Relaxed structures: Si0.96875Ge0.03125/Ge on Si0.96875Ge0.03125(001)

Each layer is strained to the substrate's lattice, and an alloy is one quasirandom cell.

A superlattice of the two layers (Ge49Si47), relaxed in r2SCAN:
96
Lattice="7.6919 0 0 0 7.6919 0 0 0 33.7214" pbc="T T T"
Si 3.848 0 0.691
Si 7.69 0 0.691
Si -0.001 3.846 0.694
Si 3.846 3.846 0.694
Si 1.923 0 2.033
Si 5.769 0 2.044
Si 1.923 3.846 2.043
Si 5.769 3.846 2.045
Si 1.923 1.918 3.393
Si 5.769 1.923 3.401
Si 1.923 5.774 3.393
Si 5.769 5.769 3.401
Si 0.004 1.919 4.753
Si 3.842 1.919 4.753
Si 0.004 5.773 4.753
Si 3.842 5.773 4.753
Si 0.001 0 6.117
Si 3.845 0 6.117
Si 0.024 3.846 6.096
Si 3.822 3.846 6.096
Si 1.923 0 7.475
Si 5.769 0 7.476
Si 1.923 3.846 7.474
Ge 5.769 3.846 7.475
Si 1.923 1.922 8.832
Si 1.923 5.77 8.832
Si 5.769 1.899 8.853
Si 5.769 5.793 8.853
Si 0.004 1.919 10.197
Si 3.842 1.919 10.197
Si 0.004 5.773 10.197
Si 3.842 5.773 10.197
Si 0 3.846 11.548
Si 3.846 3.846 11.548
Si 0.005 0 11.557
Si 3.841 0 11.557
Si 1.923 0 12.915
Si 5.769 0 12.906
Si 1.923 3.846 12.905
Si 5.769 3.846 12.905
Si 1.923 1.925 14.266
Si 5.769 1.923 14.262
Si 1.923 5.767 14.266
Si 5.769 5.769 14.262
Si -0.001 1.924 15.612
Si 3.847 1.924 15.612
Si -0.001 5.768 15.612
Si 3.847 5.768 15.612
Ge 0 0 17.01
Ge 3.846 0 17.01
Ge 0 3.846 17.011
Ge 3.846 3.846 17.011
Ge 1.923 0 18.47
Ge 5.769 0 18.47
Ge 1.923 3.846 18.47
Ge 5.769 3.846 18.47
Ge 1.923 1.923 19.923
Ge 5.769 1.923 19.923
Ge 1.923 5.769 19.923
Ge 5.769 5.769 19.923
Ge 0 1.923 21.378
Ge 3.846 1.923 21.378
Ge 0 5.769 21.378
Ge 3.846 5.769 21.378
Ge 0 0 22.832
Ge 3.846 0 22.832
Ge 0 3.846 22.832
Ge 3.846 3.846 22.832
Ge 1.923 0 24.286
Ge 5.769 0 24.286
Ge 1.923 3.846 24.286
Ge 5.769 3.846 24.286
Ge 1.923 1.923 25.74
Ge 5.769 1.923 25.741
Ge 1.923 5.769 25.74
Ge 5.769 5.769 25.741
Ge 0 1.923 27.195
Ge 3.846 1.923 27.195
Ge 0 5.769 27.195
Ge 3.846 5.769 27.195
Ge 0 0 28.649
Ge 3.846 0 28.649
Ge 0 3.846 28.649
Ge 3.846 3.846 28.649
Ge 1.923 0 30.104
Ge 5.769 0 30.103
Ge 1.923 3.846 30.103
Ge 5.769 3.846 30.103
Ge 1.923 1.923 31.557
Ge 5.769 1.923 31.556
Ge 1.923 5.769 31.557
Ge 5.769 5.769 31.556
Ge 3.847 1.924 33.015
Ge 7.691 1.924 33.015
Ge 3.847 5.768 33.015
Ge 7.691 5.768 33.015
